Relaxed point defects in Al4GeSb2Te (I-42m)

Each is one defect in a periodic cell, named by the atoms that it adds and removes. Nearby atoms may have rearranged, and its site needn't be the most stable one. Unless it was free, the lattice is the bulk crystal's, which may come from another functional.

One interstitial Al atom (Al25Ge6Sb12Te6, charge +2, atomic moments summing to 0.4 μB), relaxed in r2SCAN+rVV10:
49
Lattice="3.0313 -9.0938 -6.0638 3.0313 9.0938 -6.0638 9.0938 -3.0313 6.0638" pbc="T T T"
Sb 6.075 -3.056 -9.117
Sb 9.11 -0.036 -9.109
Al 4.463 1.633 -7.562
Al 7.708 -1.626 -7.527
Al 4.613 -4.562 -7.4
Ge 9.083 -3.058 -6.098
Te 6.084 0.01 -6.097
Te 12.122 -0.04 -6.071
Te 6.18 -6.168 -5.991
Al 13.814 -4.388 -4.674
Al 4.459 -1.629 -4.651
Al 4.435 -7.741 -4.567
Al 7.748 -4.412 -4.575
Al 10.444 -1.666 -4.623
Al 7.733 1.65 -4.623
Al 4.434 4.378 -4.648
Sb 3.041 -6.062 -3.084
Sb 6.05 -3.054 -3.068
Sb 3.04 -0.028 -3.075
Sb 9.094 -0.008 -3.065
Sb 6.076 3.021 -3.07
Sb 9.134 -6.075 -3
Sb 12.106 -3.057 -3.04
Al 12.148 -6.078 -2.947
Al 10.711 -10.741 -1.474
Al 7.451 -7.508 -1.46
Al 4.669 -4.688 -1.498
Al 1.414 -1.427 -1.514
Al 7.435 -1.387 -1.528
Al 4.713 1.351 -1.533
Al 10.775 1.353 -1.537
Al 7.435 4.676 -1.511
Al 10.617 -4.54 -1.326
Ge 12.163 -6.075 -0.089
Ge 0.067 0.028 -0.07
Ge 12.136 -0.027 -0.055
Te 9.098 3.007 -0.06
Ge 6.079 -6.062 -0.046
Te 3.03 -3.056 -0.028
Ge 6.025 -0.066 -0.034
Te 9.016 -2.954 0.069
Al 10.735 -7.481 1.408
Al 7.426 1.329 1.406
Al 7.43 -4.707 1.477
Al 4.659 -1.441 1.465
Al 10.783 -1.372 1.464
Sb 9.121 -6.075 2.98
Sb 6.073 -3.049 3.019
Sb 9.14 0.014 3.058

Te in place of one Al atom (Al23Ge6Sb12Te7, charge +1), relaxed in r2SCAN+rVV10:
48
Lattice="3.0313 -9.0938 -6.0638 3.0313 9.0938 -6.0638 9.0938 -3.0313 6.0638" pbc="T T T"
Sb 6.048 -3 -9.165
Sb 9.106 -0.197 -8.94
Sb 5.872 3.034 -8.93
Al 4.456 -4.376 -7.58
Al 7.599 -1.756 -7.429
Al 4.315 1.519 -7.418
Te 6.413 -5.714 -6.396
Ge 3.074 -3.026 -6.068
Te 6.06 6.032 -6.089
Ge 9.208 -2.967 -6.044
Te 6.055 -0.022 -6.012
Te 4.392 -7.732 -4.565
Al 13.641 -4.47 -4.558
Al 7.803 -4.349 -4.606
Al 10.523 -1.567 -4.567
Al 7.753 1.64 -4.611
Al 4.42 4.405 -4.587
Al 4.406 -1.65 -4.543
Sb 9.088 -6.082 -3.069
Sb 6.079 -3.06 -3.054
Sb 6.133 3.049 -3.102
Sb 12.06 -3.059 -3.006
Sb 3.046 0.033 -3.009
Sb 9.08 0.002 -3.017
Al 10.706 -10.652 -1.501
Al 7.458 -7.429 -1.497
Al 4.714 -4.691 -1.478
Al 1.433 -1.397 -1.48
Al 7.426 -1.407 -1.469
Al 4.745 1.449 -1.531
Al 10.728 1.385 -1.473
Al 7.455 4.681 -1.485
Al 10.692 -4.724 -1.447
Ge 11.921 5.91 -0.089
Te 9.107 -9.044 0.004
Ge 6.093 -6.068 -0.01
Te 9.089 -3.033 -0.004
Ge 6.041 0.01 -0.025
Ge 12.09 0.01 0.026
Te 9.058 2.995 -0.025
Al 4.674 -1.41 1.422
Al 10.747 -7.414 1.451
Al 7.466 -4.658 1.467
Al 10.719 -1.4 1.491
Al 7.442 1.358 1.464
Sb 9.098 -6.054 3.043
Sb 6.067 -3.018 3.029
Sb 9.114 0.024 3.031

Al in place of one Te atom (Al25Ge6Sb12Te5, charge +3), relaxed in r2SCAN+rVV10:
48
Lattice="3.0313 -9.0938 -6.0638 3.0313 9.0938 -6.0638 9.0938 -3.0313 6.0638" pbc="T T T"
Sb 6.054 -3.047 -9.142
Sb 9.075 0.036 -9.049
Al 4.487 -4.505 -7.557
Al 7.728 -1.662 -7.565
Al 4.374 1.71 -7.622
Al 4.901 -1.127 -7.116
Ge 3.101 -2.979 -6.168
Ge 3.065 -9.063 -6.058
Te 6.097 -6.057 -6.038
Ge 9.076 -3.003 -6.014
Ge 3.051 3.008 -6.024
Al 13.765 -4.437 -4.688
Al 10.474 -1.51 -4.656
Al 4.526 4.405 -4.656
Al 4.448 -7.695 -4.587
Al 7.724 -4.432 -4.549
Al 4.27 -1.809 -4.322
Al 7.96 1.899 -4.337
Sb 12.104 -3.045 -3.096
Sb 9.114 -6.078 -3.029
Sb 3.085 -6.043 -3.037
Sb 6.114 -3.054 -2.977
Sb 9.1 -0.023 -2.974
Sb 3.033 0.057 -3.003
Sb 6.04 3.052 -2.98
Al 10.764 -10.739 -1.474
Al 7.49 -7.453 -1.454
Al 10.661 -4.612 -1.485
Al 10.795 1.396 -1.496
Al 7.458 4.715 -1.468
Al 4.667 -4.655 -1.416
Al 1.4 -1.379 -1.449
Al 7.425 -1.364 -1.404
Al 4.699 1.383 -1.419
Te 9.163 -9.056 -0.014
Ge 6.11 -6.038 -0.019
Te 3.061 -2.99 0.016
Te 9.094 -3.003 0.017
Te 9.101 3.017 -0.041
Ge 6.057 0.019 0.063
Al 10.766 -7.416 1.504
Al 7.457 -4.637 1.493
Al 4.676 -1.366 1.536
Al 10.721 -1.385 1.489
Al 7.487 1.409 1.475
Sb 9.126 -6.021 3.018
Sb 9.097 0.005 3.029
Sb 6.072 -3.011 3.054

Sb in place of one Ge atom (Al64Ge15Sb33Te16, charge +1), relaxed in r2SCAN+rVV10:
128
Lattice="12.1251 12.1251 0 -12.1251 12.1251 0 0 12.1251 12.1276" pbc="T T T"
Ge -6.063 6.065 0.004
Ge -0.001 6.083 0.001
Te -3.03 9.093 0.003
Te 3.03 9.092 0.002
Ge -6.047 12.127 0
Ge -0.001 12.127 0
Ge 6.045 12.128 0
Sb 12.123 12.122 0
Te -3.03 15.151 0.002
Te 3.03 15.151 0.001
Te 9.072 15.173 0.019
Ge -0.001 18.174 -0.001
Te 3.051 21.192 0.013
Al -1.386 4.7 1.473
Al -4.673 7.454 1.471
Al 1.392 7.458 1.48
Al -7.428 10.739 1.471
Al -1.387 10.738 1.473
Al 4.667 10.733 1.476
Al -4.669 13.516 1.479
Al 1.386 13.511 1.474
Al 7.425 13.509 1.475
Al -7.436 16.813 1.487
Al -1.392 16.792 1.476
Al 4.671 16.796 1.468
Al -4.69 19.56 1.491
Al 1.383 19.551 1.473
Al -10.621 13.634 1.583
Al -1.512 22.742 1.584
Sb 3.029 6.065 3.033
Sb -6.06 9.091 3.034
Sb 0 9.095 3.033
Sb 6.059 9.093 3.034
Sb -3.033 12.125 3.031
Sb 3.027 12.126 3.031
Sb -6.06 15.156 3.034
Sb 0 15.155 3.032
Sb 6.059 15.16 3.035
Sb -3.035 18.183 3.034
Sb 3.031 18.185 3.032
Sb 9.087 18.192 3.034
Sb 9.06 12.144 3.061
Sb 12.105 15.187 3.06
Sb 0.015 21.188 3.058
Sb 3.057 24.233 3.057
Al -1.642 7.708 4.589
Al -4.419 10.484 4.585
Al 1.646 10.478 4.582
Al -7.69 13.774 4.608
Al -1.647 13.769 4.586
Al 4.416 13.764 4.589
Al -4.422 16.543 4.592
Al 1.639 16.542 4.585
Al 7.704 16.545 4.589
Al -10.475 16.56 4.605
Al -7.705 19.827 4.594
Al -1.653 19.811 4.608
Al 4.418 19.83 4.591
Al -4.438 22.596 4.605
Al 1.635 22.611 4.609
Al -1.639 25.887 4.616
Ge -3.035 9.095 6.061
Ge 3.03 9.096 6.061
Te 0.002 12.12 6.057
Ge -9.095 15.158 6.066
Ge -3.031 15.157 6.062
Ge 3.033 15.162 6.061
Ge 9.09 15.162 6.067
Te -6.062 18.184 6.066
Te 0.003 18.183 6.065
Te 6.062 18.185 6.065
Te 12.121 18.184 6.066
Ge -3.032 21.221 6.067
Ge 3.032 21.22 6.065
Te -0.002 24.245 6.074
Te 6.062 24.243 6.066
Te -6.062 24.25 6.066
Al -1.639 10.487 7.517
Al -4.436 13.775 7.522
Al 1.639 13.762 7.514
Al -7.706 16.544 7.537
Al 4.419 16.545 7.539
Al -1.651 16.559 7.524
Al -10.473 19.813 7.522
Al -4.419 19.828 7.536
Al 1.641 19.833 7.54
Al 7.706 19.831 7.538
Al -7.689 22.595 7.523
Al -1.648 22.602 7.547
Al 4.416 22.608 7.542
Al -4.416 25.89 7.541
Al 1.646 25.895 7.543
Al -1.642 28.667 7.543
Sb 3.065 12.144 9.069
Sb 0.019 15.187 9.071
Sb 6.064 15.161 9.094
Sb -3.03 18.189 9.097
Sb 3.036 18.192 9.095
Sb 9.092 18.186 9.097
Sb -6.06 21.218 9.095
Sb -0.001 21.221 9.098
Sb 6.058 21.216 9.094
Sb 12.107 21.189 9.07
Sb -3.029 24.25 9.099
Sb 3.031 24.25 9.098
Sb 9.065 24.233 9.072
Sb -0.003 27.28 9.096
Sb 6.057 27.282 9.094
Sb 3.033 30.309 9.096
Al -1.507 13.634 10.545
Al -10.615 22.742 10.543
Al -4.689 16.812 10.642
Al -7.437 19.56 10.638
Al -1.394 19.583 10.649
Al 4.666 25.642 10.649
Al 1.385 16.825 10.658
Al 4.671 19.579 10.657
Al -4.667 22.857 10.653
Al 1.387 22.862 10.657
Al 7.425 22.865 10.657
Al -7.425 25.634 10.653
Al -1.387 25.636 10.654
Al -4.671 28.92 10.66
Al 1.391 28.915 10.652
Al -1.385 31.678 10.654
Te 3.054 15.173 12.111
Ge 6.062 18.191 12.123
Te 9.072 21.193 12.116

Te in place of one Sb atom (Al64Ge16Sb31Te17, charge +1), relaxed in r2SCAN+rVV10:
128
Lattice="12.1251 12.1251 0 -12.1251 12.1251 0 0 12.1251 12.1276" pbc="T T T"
Ge -6.067 6.065 -0.001
Te -3.031 9.091 0
Te 3.034 9.094 0
Ge -6.061 12.128 0
Ge 0 12.129 0.001
Te 9.093 15.148 0.001
Te -3.031 15.154 0.002
Te 3.03 15.154 0.002
Ge -0.003 18.189 0
Te -3.033 21.216 0.002
Te 3.028 21.215 0
Al -1.437 4.728 1.415
Al -10.686 13.464 1.416
Al -4.678 7.454 1.464
Al 1.388 7.472 1.475
Al -7.45 10.731 1.462
Al -1.392 10.743 1.47
Al 4.674 10.741 1.477
Al -4.671 13.512 1.472
Al 1.386 13.514 1.476
Al 7.434 13.516 1.479
Al -7.434 16.799 1.474
Al -1.387 16.799 1.475
Al 4.668 16.802 1.47
Al -4.674 19.573 1.478
Al 1.388 19.57 1.472
Al -1.388 22.844 1.475
Sb 3.03 6.066 3.016
Sb -6.062 9.094 3.032
Sb -0.001 9.103 3.03
Sb 6.063 9.094 3.031
Sb -3.033 12.128 3.031
Sb 3.027 12.127 3.031
Sb 9.092 12.125 3.021
Te -12.124 15.153 3.032
Sb -6.056 15.156 3.032
Sb 0.001 15.156 3.032
Sb 6.053 15.157 3.032
Sb -3.034 18.187 3.031
Sb 3.027 18.188 3.031
Sb 9.09 18.189 3.044
Sb -0.001 21.211 3.032
Sb 3.03 24.25 3.043
Al -1.643 7.723 4.588
Al -4.419 10.484 4.583
Al 1.643 10.487 4.588
Al -7.689 13.767 4.588
Al -1.643 13.769 4.59
Al 4.413 13.764 4.592
Al -4.417 16.546 4.589
Al 1.64 16.543 4.585
Al 7.682 16.547 4.585
Al -10.434 16.599 4.643
Al -7.702 19.831 4.6
Al -1.646 19.824 4.593
Al 4.414 19.831 4.586
Al -4.427 22.605 4.597
Al 1.638 22.592 4.584
Al -1.697 25.844 4.65
Ge -3.035 9.1 6.065
Ge 3.029 9.099 6.061
Te 0 12.122 6.063
Te 6.061 12.123 6.065
Ge -3.032 15.158 6.062
Ge 3.029 15.16 6.061
Ge 9.088 15.191 6.07
Te -6.063 18.182 6.064
Te 0 18.184 6.063
Te 6.06 18.19 6.065
Te 12.116 18.187 6.067
Ge -3.033 21.218 6.062
Ge 3.031 21.222 6.065
Te 0.004 24.245 6.065
Te 6.063 24.246 6.064
Ge 3.029 27.257 6.068
Al -1.641 10.485 7.537
Al -4.421 13.773 7.535
Al 1.645 13.765 7.528
Al -1.647 16.547 7.532
Al 4.418 16.541 7.535
Al -7.711 16.55 7.536
Al -10.471 19.842 7.548
Al -4.422 19.832 7.538
Al 1.638 19.829 7.532
Al 7.705 19.833 7.538
Al -7.706 22.604 7.54
Al -1.657 22.595 7.55
Al 4.418 22.608 7.539
Al -4.418 25.885 7.535
Al 1.635 25.891 7.557
Al -1.639 28.674 7.561
Sb -3.036 12.125 9.092
Sb 3.03 12.125 9.092
Sb -6.07 15.158 9.091
Sb -0.002 15.157 9.083
Sb 6.065 15.159 9.091
Sb -3.031 18.188 9.094
Sb 3.037 18.191 9.09
Sb 9.092 18.194 9.101
Sb -6.066 21.219 9.095
Sb -0.001 21.215 9.099
Sb 6.059 21.222 9.095
Sb 12.121 21.224 9.1
Sb 3.032 24.247 9.1
Sb -3.032 24.25 9.097
Sb -0.004 27.282 9.106
Sb 3.03 30.312 9.098
Al -1.394 13.521 10.629
Al -4.685 16.809 10.644
Al 1.391 16.794 10.629
Al -7.451 19.576 10.649
Al -7.442 25.625 10.639
Al -1.397 19.574 10.652
Al 4.673 19.577 10.65
Al -10.731 22.865 10.656
Al -4.678 22.859 10.652
Al 1.384 22.862 10.657
Al 7.45 22.862 10.654
Al -1.394 25.636 10.658
Al 4.67 25.643 10.653
Al -4.673 28.921 10.657
Al 1.389 28.925 10.66
Al -1.387 31.701 10.654
Te 3.034 15.161 12.124
Ge 0.029 18.193 12.116
Ge 6.064 18.194 12.123
Ge 6.06 24.253 12.124
Ge 12.096 24.254 12.119

Sb in place of one Te atom (Al64Ge16Sb33Te15, charge -1), relaxed in r2SCAN+rVV10:
128
Lattice="12.1251 12.1251 0 -12.1251 12.1251 0 0 12.1251 12.1276" pbc="T T T"
Te -3.03 3.029 0.001
Te 3.031 9.089 0
Ge 6.063 12.129 -0.001
Te -9.094 15.151 0.001
Te 3.03 21.216 0.002
Ge -0.001 24.254 0.009
Al -1.376 4.673 1.477
Al 1.391 7.446 1.474
Al -4.672 7.455 1.473
Al -7.454 10.749 1.476
Al -1.384 10.74 1.467
Al 4.677 10.733 1.47
Al -10.737 13.513 1.493
Al -4.678 13.516 1.472
Al 1.385 13.511 1.469
Al 7.453 13.504 1.477
Al -7.45 16.798 1.472
Al -1.391 16.801 1.47
Al 4.673 16.798 1.471
Al -4.675 19.574 1.473
Al 1.377 19.578 1.479
Al -1.39 22.86 1.487
Sb -3.032 6.065 3.029
Sb -6.063 9.096 3.029
Sb 0.001 9.093 3.031
Sb -3.034 12.125 3.03
Sb 3.03 12.126 3.029
Sb 9.093 12.139 3.032
Sb -6.065 15.154 3.035
Sb 0.002 15.158 3.031
Sb 6.063 15.157 3.03
Sb 12.111 15.155 3.036
Sb -9.097 18.183 3.034
Sb -3.032 18.19 3.032
Sb 3.029 18.189 3.03
Sb -6.059 21.219 3.033
Sb 0.012 21.222 3.033
Sb 3.026 24.236 3.036
Al -1.64 7.7 4.593
Al -4.425 10.484 4.589
Al 1.645 10.48 4.585
Al -7.727 13.772 4.59
Al -1.645 13.769 4.588
Al 4.424 13.765 4.593
Al -10.478 16.522 4.586
Al -4.422 16.545 4.584
Al 7.707 16.544 4.591
Al 1.64 16.55 4.59
Al -7.706 19.828 4.587
Al 4.417 19.833 4.595
Al -1.65 19.85 4.587
Al -4.401 22.602 4.583
Al 1.587 22.659 4.635
Al -1.591 25.837 4.637
Ge 9.102 15.155 6.035
Ge 3.024 21.23 6.038
Ge -3.032 9.095 6.061
Ge 3.032 9.096 6.064
Te 0.001 12.122 6.064
Ge -3.033 15.16 6.063
Ge 3.032 15.16 6.061
Te -6.062 18.186 6.064
Te 0 18.191 6.064
Te 6.063 18.184 6.062
Ge -3.026 21.23 6.082
Te -6.055 24.246 6.062
Te 6.057 24.246 6.064
Sb 0.001 24.252 6.063
Ge 3.026 27.279 6.087
Te 0.001 30.302 6.064
Al -1.645 10.479 7.54
Al -4.424 13.766 7.534
Al 1.646 13.77 7.538
Al -7.706 16.544 7.533
Al -1.642 16.55 7.536
Al 4.421 16.545 7.54
Al -10.483 19.826 7.534
Al -4.416 19.835 7.529
Al 7.706 19.828 7.538
Al 1.65 19.852 7.537
Al -7.7 22.609 7.536
Al 4.399 22.601 7.539
Al -1.589 22.659 7.487
Al 1.593 25.838 7.487
Al -4.395 25.9 7.535
Al -1.647 28.647 7.538
Sb 0 9.094 9.096
Sb -3.031 12.125 9.097
Sb -6.063 15.158 9.097
Sb -0.002 15.158 9.095
Sb 6.065 15.155 9.09
Sb -9.092 18.188 9.097
Sb -3.03 18.191 9.096
Sb 3.031 18.19 9.093
Sb -6.061 21.222 9.097
Sb -0.014 21.223 9.09
Sb 6.058 21.219 9.091
Sb -9.091 24.25 9.096
Sb -3.026 24.236 9.089
Sb 3.032 24.263 9.093
Sb 0.015 27.28 9.09
Sb -3.027 30.308 9.092
Al -1.377 19.579 10.645
Al -4.67 22.875 10.649
Al 1.39 22.86 10.637
Al -1.388 25.638 10.63
Al 4.673 25.628 10.646
Al 1.378 28.921 10.649
Al -1.386 13.511 10.655
Al -4.672 16.799 10.654
Al 1.391 16.801 10.656
Al -7.452 19.579 10.651
Al 4.674 19.575 10.65
Al -10.74 22.865 10.659
Al 7.447 22.858 10.654
Al -7.447 25.641 10.652
Al -4.674 28.922 10.653
Al -1.39 31.696 10.651
Ge -6.062 18.192 12.126
Ge -0.002 18.191 12.126
Ge 6.062 18.188 12.125
Te -3.028 21.217 12.124
Ge -6.063 24.251 12.126
Ge 0.001 24.254 12.115
Te -3.029 27.276 12.125
Te 3.032 27.276 12.125
Ge 0.002 30.315 12.126
Te -3.031 33.339 12.125

Ge in place of one Sb atom (Al64Ge17Sb31Te16, charge -1), relaxed in r2SCAN+rVV10:
128
Lattice="12.1251 12.1251 0 -12.1251 12.1251 0 0 12.1251 12.1276" pbc="T T T"
Te -3.016 3.036 0.018
Ge -0.025 6.035 0.038
Ge -6.058 6.066 -0.001
Ge 6.062 6.063 0.002
Te -9.093 9.093 0.002
Te -3.03 9.09 0
Te 3.032 9.088 0.004
Ge 6.065 12.13 0.002
Ge -12.101 12.163 0.036
Te -9.111 15.144 0.024
Te -3.03 15.154 -0.001
Te 3.034 15.154 0
Te -3.029 21.217 0.001
Al -4.66 7.437 1.485
Al 1.393 7.427 1.478
Al -1.383 10.733 1.475
Al 4.678 10.735 1.471
Al -7.462 10.754 1.484
Al -4.68 13.517 1.477
Al 1.39 13.512 1.473
Al 7.47 13.512 1.47
Al -7.469 16.802 1.469
Al -1.387 16.802 1.472
Al 4.682 16.799 1.477
Al -4.675 19.578 1.471
Al 1.385 19.581 1.478
Al -1.389 22.885 1.473
Al -1.272 4.564 1.593
Al -10.854 13.623 1.6
Ge 0.002 3.037 3.032
Sb -3.002 6.044 3.014
Sb -6.06 9.096 3.029
Sb 0.002 9.087 3.032
Sb -9.121 12.148 3.02
Sb -3.033 12.126 3.031
Sb 3.032 12.127 3.033
Sb -6.07 15.158 3.033
Sb 0.003 15.157 3.033
Sb 6.075 15.158 3.033
Sb -3.033 18.19 3.032
Sb 3.031 18.19 3.032
Sb -6.06 21.22 3.035
Sb 0.003 21.23 3.034
Sb -3.01 24.281 3.045
Sb -9.114 18.161 3.052
Al -10.588 16.426 4.468
Al -1.529 26.009 4.468
Al -1.642 7.686 4.596
Al -4.421 10.48 4.591
Al 1.642 10.478 4.586
Al -7.725 13.766 4.592
Al -1.644 13.767 4.592
Al 4.427 13.772 4.59
Al -4.424 16.543 4.586
Al 1.645 16.547 4.591
Al 7.73 16.55 4.588
Al -7.719 19.819 4.582
Al -1.64 19.837 4.589
Al 4.425 19.832 4.594
Al -4.404 22.622 4.575
Al 1.648 22.626 4.595
Ge -9.122 15.184 6.029
Te -12.111 18.167 6.043
Te -0.004 24.263 6.047
Ge -2.994 27.262 6.025
Ge -3.026 9.095 6.06
Ge 3.031 9.094 6.064
Te 0.001 12.123 6.067
Ge -3.031 15.161 6.065
Ge 3.033 15.16 6.066
Te -6.061 18.187 6.066
Te 0.003 18.187 6.068
Te 6.068 18.185 6.065
Ge -3.029 21.229 6.063
Ge 3.032 21.223 6.062
Te -6.058 24.248 6.065
Te 6.063 24.247 6.064
Al -1.646 10.48 7.543
Al -4.419 13.767 7.54
Al 1.643 13.774 7.546
Al -7.723 16.538 7.521
Al -1.639 16.541 7.547
Al 4.423 16.548 7.542
Al -10.496 19.821 7.524
Al -4.413 19.833 7.537
Al 1.65 19.834 7.544
Al 7.71 19.833 7.538
Al -7.708 22.609 7.538
Al -1.627 22.619 7.527
Al 4.421 22.606 7.539
Al -4.395 25.906 7.516
Al 1.651 25.891 7.512
Al -1.643 28.673 7.513
Sb 0.004 9.103 9.101
Sb -3.026 12.128 9.101
Sb -6.069 15.162 9.091
Sb 0 15.159 9.111
Sb -9.093 18.191 9.092
Sb -3.028 18.188 9.1
Sb 3.031 18.185 9.102
Sb -6.064 21.221 9.095
Sb -0.004 21.214 9.101
Sb 6.062 21.22 9.096
Sb -9.09 24.253 9.101
Sb -3.027 24.252 9.091
Sb 3.032 24.252 9.094
Sb -6.056 27.278 9.089
Sb 0.002 27.283 9.081
Sb -3.025 30.309 9.092
Al -1.383 25.643 10.643
Al 4.678 25.635 10.648
Al 1.385 28.923 10.646
Al -1.389 31.704 10.648
Al -1.39 13.511 10.677
Al -4.663 16.787 10.667
Al 1.391 16.804 10.683
Al -7.451 19.575 10.653
Al -1.379 19.557 10.671
Al 4.676 19.576 10.653
Al -10.745 22.883 10.675
Al -4.673 22.867 10.654
Al 1.392 22.859 10.654
Al 7.451 22.862 10.655
Al -7.462 25.657 10.664
Al -4.676 28.929 10.65
Ge -6.067 24.256 12.126
Ge 0 24.253 12.124
Ge 0.002 30.317 12.125
